Relaxed structures: amorphous Fe59Zr19Ni14Ga8

A learned potential made each cell by melting and quenching, and DFT then relaxed it at 0 K.

A cell of the glass, with its volume free (59 Fe, 8 Ga, 14 Ni and 19 Zr atoms), relaxed in r2SCAN:
100
Lattice="11.1742 0 0 0 11.1742 0 0 0 11.1742" pbc="T T T"
Fe 4.48 5.447 0.005
Fe 8.319 9.35 0.089
Fe 4.161 2.735 0.242
Fe 0.872 8.115 0.156
Fe 4.194 0.361 0.565
Fe 4.445 9.106 0.607
Fe 6.486 1.317 0.744
Fe 2.092 10.059 0.716
Ga 0.574 4.099 0.877
Ni 10.478 2.199 1.034
Fe 6.926 5.568 0.997
Fe 9.975 8.018 1.142
Fe 8.988 0.359 1.524
Fe 2.809 7.544 1.461
Fe 9.272 5.602 1.621
Fe 2.897 4.895 1.764
Ni 0.314 0.143 1.865
Fe 0.566 6.3 1.996
Fe 7.615 7.692 2.014
Zr 6.504 10.208 2.048
Fe 5.266 3.883 2.122
Zr 2.396 2.075 2.233
Zr 8.061 3.074 2.187
Ga 4.889 6.345 2.276
Fe 5.16 1.394 2.647
Fe 0.681 8.576 2.834
Fe 9.387 9.683 2.903
Zr 3.276 10.008 3.133
Ni 5.313 8.294 3.291
Fe 1.18 4.351 3.394
Fe 9.557 7.162 3.374
Ga 10.567 2.259 3.527
Fe 7.955 0.674 3.653
Fe 9.944 4.71 3.738
Fe 2.713 6.848 3.695
Zr 7.016 5.588 4.025
Fe 6.181 2.75 4.234
Zr 0.446 10.883 4.302
Fe 0.463 6.453 4.516
Ni 1.649 2.114 4.573
Zr 3.666 4.243 4.552
Fe 5.37 10.55 4.555
Fe 4.171 1.362 4.747
Zr 7.558 8.757 4.742
Fe 10.372 8.632 5.049
Fe 1.712 8.524 5.274
Fe 6.698 0.841 5.646
Zr 8.521 3.043 5.615
Fe 9.226 6.275 5.591
Zr 4.549 8.139 5.73
Fe 2.595 10.751 5.778
Zr 0.404 4.001 6.015
Zr 9.181 11.098 6.161
Ni 0.295 1.198 6.446
Ga 2.37 6.265 6.364
Ga 2.791 1.999 6.569
Ni 7.188 4.96 6.681
Fe 4.86 5.696 6.848
Fe 0.046 7.111 6.844
Ni 6.913 7.255 6.845
Zr 5.524 2.97 6.944
Fe 9.139 8.355 7.113
Fe 0.233 9.735 7.09
Ni 6.966 9.74 7.176
Zr 4.705 11.022 7.322
Fe 2.996 4.15 7.574
Fe 2.688 8.846 7.645
Fe 7.442 1.005 7.948
Fe 9.893 2.576 7.873
Ni 1.941 0.191 7.997
Zr 9.394 5.596 8.248
Fe 1.183 2.529 8.337
Fe 5.032 8.293 8.548
Fe 7.729 3.399 8.596
Fe 0.975 5.001 8.555
Ni 10.785 0.511 8.698
Fe 8.969 10.202 8.817
Fe 3.45 6.179 8.871
Fe 3.451 1.84 9.016
Ga 1.151 7.323 8.993
Fe 7.566 8.198 9.006
Zr 6.376 5.834 9.185
Ni 4.681 3.944 9.256
Fe 5.701 1.698 9.536
Fe 1.179 9.736 9.473
Fe 10.098 8.248 9.554
Fe 3.498 10.454 9.717
Fe 10.759 3.443 9.848
Zr 6.289 10.392 9.984
Fe 2.435 3.854 10.153
Ni 3.113 8.123 10.217
Zr 8.721 1.476 10.315
Zr 1.325 1.237 10.667
Fe 10.76 6.057 10.719
Fe 8.768 4.379 10.778
Fe 8.455 6.843 10.789
Ga 6.476 3.56 10.93
Ni 1.983 5.981 10.933
Ga 10.554 10.322 11.047
Ni 6.239 7.808 11.17

A cell of the glass, with its volume free (59 Fe, 8 Ga, 14 Ni and 19 Zr atoms), relaxed in r2SCAN:
100
Lattice="11.1716 0 0 0 11.1716 0 0 0 11.1716" pbc="T T T"
Fe 5.65 1.953 0.107
Zr 1.537 3.987 0.215
Fe 9.757 0.6 0.314
Ni 10.676 5.816 0.295
Fe 7.305 0.178 0.697
Zr 1.591 7.599 0.699
Zr 6.088 8.945 0.698
Fe 8.491 5.148 0.769
Fe 8.113 2.476 0.964
Zr 9.791 8.939 1.219
Ni 4.752 0.196 1.254
Ga 2.409 1.238 1.301
Ni 4.178 7.384 1.373
Fe 0.775 10.543 1.495
Fe 10.274 3.809 1.706
Zr 6.159 4.487 1.806
Fe 3.163 5.292 1.968
Fe 3.892 2.92 2.24
Fe 7.427 7.012 2.3
Fe 10.924 1.587 2.483
Fe 6.264 1.944 2.457
Fe 0.673 5.712 2.534
Fe 8.641 0.645 2.709
Ni 1.58 3.266 2.67
Zr 3.272 9.802 2.79
Ni 7.994 9.275 2.981
Fe 9.202 5.468 3.126
Fe 0.769 8.688 3.053
Fe 6.291 10.848 3.087
Ga 8.42 3.114 3.312
Fe 5.434 8.616 3.297
Ni 2.659 7.306 3.508
Fe 1.555 0.416 3.638
Ga 4.929 6.269 3.59
Ga 9.844 7.703 3.651
Fe 4.327 1.079 3.757
Fe 10.493 10.505 3.94
Fe 4.932 3.697 4.275
Fe 2.652 5.029 4.398
Fe 7.135 5.038 4.424
Zr 11.021 3.789 4.512
Fe 6.829 1.748 4.792
Fe 2.639 2.606 4.78
Ni 9.457 1.538 4.887
Fe 0.62 6.502 4.957
Ga 8.12 10.659 4.96
Zr 7.203 7.786 5.065
Fe 4.108 8.117 5.271
Ni 9.403 6.193 5.499
Fe 0.655 1.229 5.616
Fe 2.9 0.198 5.705
Zr 1.314 9.247 5.658
Fe 8.635 3.661 5.796
Fe 9.778 8.758 5.821
Zr 5.457 10.468 5.823
Ni 5.26 5.964 5.931
Fe 4.752 1.856 6.038
Fe 6.344 3.677 6.361
Fe 3.948 4.138 6.546
Fe 1.509 4.241 6.577
Fe 9.989 11.066 6.581
Fe 7.537 5.709 6.943
Fe 7.74 1.183 7.114
Fe 10.251 2.362 7.14
Zr 2.829 6.633 7.238
Fe 0.188 7.345 7.248
Fe 2.649 2.247 7.283
Fe 5.586 8.058 7.308
Fe 7.79 9.687 7.253
Fe 3.427 9.321 7.599
Zr 10.288 5.064 7.654
Fe 8.818 7.571 7.705
Fe 3.884 0.429 8.018
Ni 10.534 9.404 8.132
Zr 1.231 0.124 8.214
Fe 7.985 3.472 8.201
Zr 5.368 2.464 8.599
Zr 5.483 5.517 8.654
Ga 0.868 2.962 8.801
Fe 2.98 4.234 8.811
Fe 9.819 0.836 8.938
Fe 1.619 8.407 9.024
Ni 6.839 7.88 9.224
Zr 5.806 10.559 9.19
Fe 8.204 5.657 9.417
Fe 1.124 5.825 9.373
Fe 4.366 8.072 9.558
Ni 7.682 1.438 9.836
Ga 10.453 7.518 9.814
Zr 8.587 9.789 9.797
Fe 3.042 1.847 9.868
Zr 9.756 3.314 10.243
Fe 6.945 3.859 10.422
Fe 3.299 6.157 10.39
Fe 0.147 9.982 10.405
Zr 3.028 10.257 10.631
Ni 0.738 1.202 10.7
Ga 4.353 3.994 10.916
Ni 5.97 6.302 11.062
Fe 8.185 7.293 11.115

A cell of the glass, with its volume free (59 Fe, 8 Ga, 14 Ni and 19 Zr atoms), relaxed in r2SCAN:
100
Lattice="11.1845 0 0 0 11.1845 0 0 0 11.1845" pbc="T T T"
Fe 3.028 7.036 0.137
Fe 5.45 9.141 0.149
Fe 6.85 11.051 0.128
Fe 0.463 8.218 0.262
Zr 8.052 2.197 0.376
Zr 2.704 9.619 0.395
Zr 4.485 0.908 0.508
Fe 3.137 4.827 0.585
Zr 9.283 6.668 0.667
Fe 0.075 10.628 0.66
Fe 9.767 4.121 0.791
Ga 10.76 1.687 0.958
Fe 2.399 2.678 1.148
Ga 5.468 3.532 1.166
Zr 5.587 6.448 1.271
Fe 1.009 5.347 1.473
Ni 7.408 8.678 1.48
Fe 8.509 0.055 1.918
Ni 1.888 0.587 1.911
Fe 9.815 9.186 1.913
Fe 7.683 4.567 2.25
Ni 2.634 7 2.445
Fe 4.5 8.542 2.361
Ga 6.005 10.446 2.516
Fe 6.735 1.619 2.638
Fe 1.058 9.571 2.614
Ga 0.203 7.284 2.667
Ni 4.276 1.759 2.996
Zr 0.47 3.21 3.022
Fe 10.008 5.26 3.005
Ni 8.828 7.353 3.186
Fe 10.514 0.276 3.252
Zr 3.46 4.225 3.291
Fe 8.943 2.918 3.438
Fe 6.658 7.811 3.698
Ga 5.917 5.468 3.841
Zr 3.439 10.5 3.813
Fe 8.1 9.903 3.889
Fe 1.883 1.509 4.08
Fe 10.355 9.016 4.189
Fe 6.547 3.115 4.448
Fe 1.365 5.607 4.378
Ni 1.51 8.248 4.524
Ni 5.802 0.603 4.737
Fe 8.162 5.393 4.778
Zr 3.972 7.18 4.787
Fe 8.176 1.1 4.857
Fe 0.958 10.682 4.919
Fe 10.528 6.696 4.995
Fe 5.562 9.354 5.062
Fe 10.414 4.318 5.237
Fe 10.583 1.829 5.256
Fe 8.525 8.076 5.566
Fe 1.336 3.266 5.705
Fe 9.827 10.703 5.721
Zr 3.778 2.153 5.752
Ni 5.468 4.597 5.972
Fe 8.479 3.329 6.119
Fe 6.449 7.133 6.242
Fe 3.072 4.81 6.263
Ni 2.614 9.526 6.348
Ni 2.185 7.076 6.497
Fe 4.414 11.014 6.731
Zr -0.001 8.613 6.798
Zr 7.302 10.217 6.798
Fe 9.279 5.881 6.905
Zr 6.427 1.995 7.152
Fe 9.193 1.248 7.274
Zr 1.025 0.65 7.419
Ga 4.704 8.665 7.425
Fe 10.627 3.153 7.53
Zr 0.621 5.455 7.541
Fe 4.406 6.222 7.674
Fe 2.135 3.174 8.016
Fe 4.494 3.774 8.068
Zr 6.987 5.038 8.116
Ga 8.39 7.787 8.165
Fe 9.598 10.214 8.174
Fe 3.738 1.461 8.533
Zr 2.148 7.907 8.943
Fe 3.14 10.384 8.917
Fe 8.651 3.035 8.997
Ga 5.528 11.18 9.148
Fe 7.89 0.644 9.217
Ni 6.779 9.226 9.249
Fe 2.828 5.258 9.265
Ni 10.538 7.708 9.274
Fe 9.553 5.37 9.387
Fe 10.299 0.973 9.649
Fe 0.554 10.034 9.562
Fe 4.791 7.497 9.672
Fe 6.013 2.732 9.777
Fe 5.087 5.079 10.139
Ni 3.501 3.022 10.239
Zr 0.608 3.477 10.22
Fe 1.776 0.919 10.349
Fe 7.107 7.092 10.267
Ni 0.717 6.042 10.386
Zr 9.005 9.598 10.618
Fe 7.449 4.745 10.857

A cell of the glass, with its volume free (59 Fe, 8 Ga, 14 Ni and 19 Zr atoms), relaxed in r2SCAN:
100
Lattice="11.1788 0 0 0 11.1788 0 0 0 11.1788" pbc="T T T"
Fe 10.648 2.302 0.149
Fe 9.11 6.091 0.212
Zr 8.796 8.915 0.151
Fe 0.222 7.43 0.504
Fe 5.856 9.536 0.62
Fe 9.623 0.329 0.731
Ga 3.166 1.974 0.733
Fe 6.786 7.043 0.708
Fe 7.675 2.066 0.759
Zr 2.666 8.664 0.835
Ni 5.427 0.855 1.046
Fe 0.169 9.859 1.043
Fe 5.314 3.301 1.112
Fe 2.125 5.99 1.412
Fe 9.366 3.804 1.481
Ni 7.103 4.661 1.493
Fe 4.778 5.68 1.538
Ni 7.547 11.045 1.7
Fe 0.935 3.65 1.765
Fe 3.229 10.899 1.986
Fe 10.836 5.676 2.079
Fe 4.854 8.122 2.157
Zr 0.848 1.123 2.361
Fe 3.226 4.004 2.534
Fe 8.518 6.367 2.544
Fe 10.112 8.113 2.486
Fe 7.347 8.812 2.458
Fe 9.265 1.601 2.794
Ni 3.964 1.828 3.009
Fe 9.707 10.36 3.043
Fe 5.346 10.565 2.958
Ni 6.344 6.527 3.212
Fe 1.086 7.498 3.155
Zr 6.524 1.969 3.311
Fe 0.998 9.912 3.345
Fe 8.092 4.185 3.647
Fe 10.546 3.447 3.779
Fe 5.459 4.471 3.789
Fe 1.267 5.089 3.795
Fe 3.198 9.031 3.808
Zr 3.552 6.478 3.864
Ni 7.535 10.786 4.018
Fe 1.832 2.781 4.35
Fe 10.217 6.133 4.402
Fe 8.517 8.112 4.395
Zr 5.754 8.625 4.795
Zr 3.227 0.187 4.893
Fe 10.734 8.745 5.018
Ga 4.29 2.782 5.29
Fe 7.461 6.108 5.262
Zr 0.03 0.651 5.419
Ga 8.54 1.752 5.381
Fe 5.917 0.511 5.519
Fe 1.229 6.788 5.678
Ni 1.664 9.395 5.666
Fe 6.669 3.526 5.826
Fe 8.965 4.361 5.839
Fe 2.823 4.807 5.937
Fe 5.158 5.845 6.061
Zr 0.264 4.124 6.234
Zr 8.337 10.058 6.214
Fe 3.553 7.929 6.306
Ni 2.172 2.165 6.701
Zr 9.595 7.099 6.874
Fe 6.811 7.821 7.125
Ni 4.389 1.126 7.318
Ga 5.216 9.973 7.332
Fe 9.673 0.566 7.548
Fe 10.76 9.643 7.522
Ni 8.951 2.889 7.602
Fe 7.301 5.173 7.563
Fe 1.33 8.073 7.746
Zr 2.025 10.801 7.824
Zr 6.95 1.192 7.939
Zr 4.803 3.834 7.939
Fe 3.104 6.2 7.92
Fe 0.72 5.888 8.129
Ni 2.082 4.043 8.372
Fe 9.693 5.136 8.515
Fe 5.397 6.537 8.524
Zr 0.089 2.23 8.726
Ni 8.521 9.335 8.662
Ga 3.545 8.489 8.947
Ga 2.983 2.026 9.13
Ga 7.854 6.885 9.359
Fe 10.472 7.492 9.42
Fe 6.258 8.899 9.461
Ni 8.845 1.367 9.742
Fe 10.407 10.705 9.703
Fe 0.996 9.158 9.912
Zr 8.194 3.769 10.038
Ni 1.945 6.857 10.037
Zr 4.387 10.982 10.015
Fe 5.588 2.301 10.105
Fe 5.949 5.133 10.402
Fe 7.158 11.132 10.475
Zr 3.346 4.555 10.644
Zr 0.193 4.833 10.626
Ga 1.433 0.339 10.726
Fe 4.623 7.242 10.809
